Relaxed structures: I41/a BaWO4(101) on R-3m Bi2Se3(0001)

2 cells of BaWO4(101) on 5 of Bi2Se3(0001), with [11-1] along [10-10]; the film is strained by +1.2% and −4.6% in the plane and +1.9% along its normal. The learned potential PET-MAD placed the film on the substrate, for up to three pairs of terminations. DFT then relaxed up to 6 Å on each side of the interface, with the rest of the substrate held and the rest of the film rigid, and the same atoms of each slab alone.

The interface (16 Ba, 30 Bi, 64 O, 45 Se and 16 W atoms), relaxed in r2SCAN+rVV10:
171
Lattice="0 7.1838 0 -10.3689 -3.5919 0 0 0 64" pbc="T T F"
Se -10.361 -3.585 7.678
Se -8.287 0.007 7.678
Se -4.139 0.007 7.678
Se -6.213 3.599 7.678
Se -2.066 3.599 7.678
Bi -8.289 -2.388 9.217
Bi -10.363 1.204 9.217
Bi -6.215 1.204 9.217
Bi -2.067 1.204 9.217
Bi -4.141 4.795 9.217
Se -10.364 -1.194 11.153
Se -6.216 -1.194 11.153
Se -8.29 2.398 11.153
Se -4.143 2.398 11.153
Se -2.069 5.99 11.153
Bi -8.295 0 13.072
Bi -4.148 0 13.072
Bi 0 0 13.072
Bi -6.221 3.592 13.072
Bi -2.074 3.592 13.072
Se -8.295 -2.395 14.631
Se -6.221 1.197 14.631
Se -2.074 1.197 14.631
Se -4.148 4.789 14.631
Se 0 4.789 14.631
Se -6.221 -1.197 17.378
Se -8.295 2.395 17.378
Se -4.148 2.395 17.378
Se 0 2.395 17.378
Se -2.074 5.986 17.378
Bi -8.295 0 18.937
Bi -4.148 0 18.937
Bi 0 0 18.937
Bi -6.221 3.592 18.937
Bi -2.074 3.592 18.937
Se -8.295 -2.395 20.872
Se -6.221 1.197 20.872
Se -2.074 1.197 20.872
Se -4.148 4.789 20.872
Se 0 4.789 20.872
Bi -6.221 -1.197 22.807
Bi -8.295 2.395 22.807
Bi -4.148 2.395 22.807
Bi 0 2.395 22.807
Bi -2.074 5.986 22.807
Se -8.295 0 24.366
Se -4.148 0 24.366
Se 0 0 24.366
Se -6.221 3.592 24.366
Se -2.074 3.592 24.366
Se -8.295 -2.395 27.113
Se -6.221 1.197 27.113
Se -2.074 1.197 27.113
Se -4.148 4.789 27.113
Se 0 4.789 27.113
Bi -6.221 -1.197 28.672
Bi -8.295 2.395 28.672
Bi -4.148 2.395 28.672
Bi 0 2.395 28.672
Bi -2.074 5.986 28.672
Se -8.288 -0.006 30.592
Se -4.143 0.004 30.607
Se -0.006 0.011 30.595
Se -6.224 3.589 30.627
Se -2.073 3.588 30.61
Bi -6.208 1.186 32.517
Bi -4.173 4.776 32.519
Bi -0.009 4.765 32.53
Bi -8.312 -2.367 32.606
Bi -2.011 1.205 32.561
Se -6.228 -1.203 34.112
Se -8.27 2.394 34.076
Se -4.143 2.376 34.056
Se -2.063 5.973 34.088
Se -0.005 2.431 34.161
O -9.389 -2.509 36.791
O -4.233 -0.649 36.799
Ba -10.242 2.208 36.983
Ba -5.058 4.043 36.984
O -8.659 0.193 37.292
O -3.471 2.043 37.381
O -6.513 2.014 37.746
O -1.327 3.79 37.737
W -8.684 -1.426 38.011
W -3.504 0.396 38.034
O -7.006 -2.005 38.289
O -1.826 -0.201 38.278
O -8.922 2.721 39.164
O -3.734 4.524 39.161
W -7.292 1.995 39.331
W -2.112 3.778 39.321
O -9.628 -1.442 39.531
O -4.436 0.349 39.562
O -7.454 0.379 40.078
O -2.265 2.175 40.098
O -6.285 2.968 40.433
O -1.098 4.76 40.409
Ba -5.767 -1.646 40.693
Ba -0.585 0.148 40.687
Ba -9.479 0.05 41.963
Ba -4.295 1.846 41.963
O -8.896 2.592 42.18
O -3.711 4.388 42.18
O -7.817 -1.997 42.524
O -2.632 -0.201 42.524
O -5.646 -0.228 42.957
O -0.462 1.567 42.957
W -7.948 3.588 43.308
W -2.763 5.384 43.308
O -6.333 2.872 43.523
O -1.148 4.668 43.523
O -8.074 0.583 44.329
O -2.889 2.379 44.329
W -6.461 -0.138 44.544
W -1.277 1.658 44.544
O -8.768 3.679 44.892
O -3.584 5.475 44.892
O -6.6 -1.739 45.323
O -1.416 0.057 45.323
O -5.506 0.856 45.667
O -0.321 2.652 45.667
Ba -10.117 1.604 45.892
Ba -4.932 3.4 45.892
Ba -8.617 -2.041 47.184
Ba -3.433 -0.245 47.184
O -8.034 0.501 47.401
O -2.849 2.297 47.401
O -6.955 3.097 47.745
O -1.77 4.893 47.745
O -9.969 3.069 48.178
O -4.784 4.865 48.178
W -7.086 1.498 48.529
W -1.901 3.294 48.529
O -5.471 0.782 48.744
O -0.286 2.578 48.744
O -7.212 -1.507 49.55
O -2.027 0.289 49.55
W -5.599 4.956 49.765
W -0.415 6.752 49.765
O -7.907 1.589 50.114
O -2.722 3.385 50.114
O -5.738 3.355 50.544
O -0.554 5.151 50.544
O -9.828 -3.03 50.889
O -4.644 -1.234 50.889
Ba -9.255 -0.487 51.113
Ba -4.07 1.309 51.113
Ba -7.781 3.001 52.405
Ba -2.596 4.797 52.405
O -7.236 -1.611 52.636
O -2.051 0.185 52.636
O -6.111 0.968 52.996
O -0.927 2.764 52.996
O -9.156 1.01 53.522
O -3.971 2.806 53.522
W -6.246 -0.643 53.755
W -1.061 1.153 53.755
O -9.792 -3.142 53.933
O -4.607 -1.346 53.933
O -6.568 3.357 54.83
O -1.383 5.153 54.83
W -10.069 0.967 55.064
W -4.884 2.763 55.064
O -7.041 -0.693 55.332
O -1.857 1.103 55.332
O -10.08 -0.668 55.746
O -4.895 1.128 55.746
Ba -8.52 -2.677 56.158
Ba -3.336 -0.881 56.158
O -9.348 2.042 56.27
O -4.163 3.838 56.27

The strained slab of I41/a BaWO4(101) alone (16 Ba, 64 O and 16 W atoms), relaxed in r2SCAN+rVV10:
96
Lattice="0 7.1838 0 -10.3689 -3.5919 0 0 0 33.6" pbc="T T F"
O -9.405 -2.502 7.124
O -4.22 -0.709 7.131
Ba -10.232 2.213 7.258
Ba -5.044 4.005 7.26
O -8.67 0.206 7.651
O -3.481 1.999 7.655
O -1.337 3.813 8.049
O -6.519 2.015 8.051
W -8.681 -1.43 8.334
W -3.495 0.364 8.339
O -6.997 -2.019 8.573
O -1.812 -0.228 8.58
O -8.946 2.693 9.457
O -3.761 4.487 9.461
W -7.311 1.98 9.63
W -2.125 3.774 9.63
O -9.606 -1.467 9.867
O -4.42 0.329 9.872
O -7.451 0.366 10.383
O -2.266 2.159 10.382
O -6.315 2.956 10.739
O -1.128 4.748 10.739
Ba -5.778 -1.66 10.99
Ba -0.592 0.135 10.991
Ba -9.489 0.039 12.268
Ba -4.304 1.835 12.268
O -8.905 2.581 12.485
O -3.721 4.377 12.485
O -7.826 -2.008 12.829
O -2.642 -0.212 12.829
O -5.656 -0.24 13.262
O -0.471 1.556 13.262
W -7.957 3.577 13.613
W -2.773 5.373 13.613
O -6.342 2.861 13.828
O -1.158 4.657 13.828
O -8.083 0.572 14.634
O -2.899 2.368 14.634
W -6.471 -0.149 14.849
W -1.286 1.647 14.849
O -8.778 3.668 15.198
O -3.594 5.464 15.198
O -6.61 -1.75 15.628
O -1.425 0.046 15.628
O -5.516 0.845 15.972
O -0.331 2.641 15.972
Ba -10.126 1.593 16.197
Ba -4.942 3.388 16.197
Ba -8.627 -2.052 17.489
Ba -3.442 -0.256 17.489
O -8.043 0.49 17.706
O -2.859 2.286 17.706
O -6.964 3.086 18.05
O -1.78 4.882 18.05
O -9.978 3.058 18.483
O -4.794 4.854 18.483
W -7.095 1.487 18.834
W -1.911 3.283 18.834
O -5.48 0.771 19.049
O -0.296 2.567 19.049
O -7.221 -1.518 19.856
O -2.037 0.278 19.856
W -5.609 4.944 20.071
W -0.424 6.74 20.071
O -7.916 1.578 20.419
O -2.732 3.374 20.419
O -5.748 3.344 20.849
O -0.563 5.14 20.849
O -9.838 -3.041 21.194
O -4.654 -1.245 21.194
Ba -9.264 -0.498 21.418
Ba -4.08 1.298 21.418
Ba -7.79 2.99 22.711
Ba -2.606 4.786 22.711
O -7.245 -1.623 22.942
O -2.061 0.173 22.942
O -6.121 0.957 23.302
O -0.936 2.753 23.302
O -9.165 0.999 23.827
O -3.981 2.795 23.827
W -6.255 -0.654 24.06
W -1.071 1.142 24.06
O -9.802 -3.153 24.238
O -4.617 -1.357 24.238
O -6.577 3.345 25.135
O -1.393 5.141 25.135
W -10.078 0.956 25.369
W -4.894 2.752 25.369
O -7.051 -0.705 25.637
O -1.866 1.091 25.637
O -10.089 -0.679 26.051
O -4.905 1.117 26.051
Ba -8.53 -2.688 26.463
Ba -3.345 -0.892 26.463
O -9.357 2.031 26.576
O -4.173 3.827 26.576
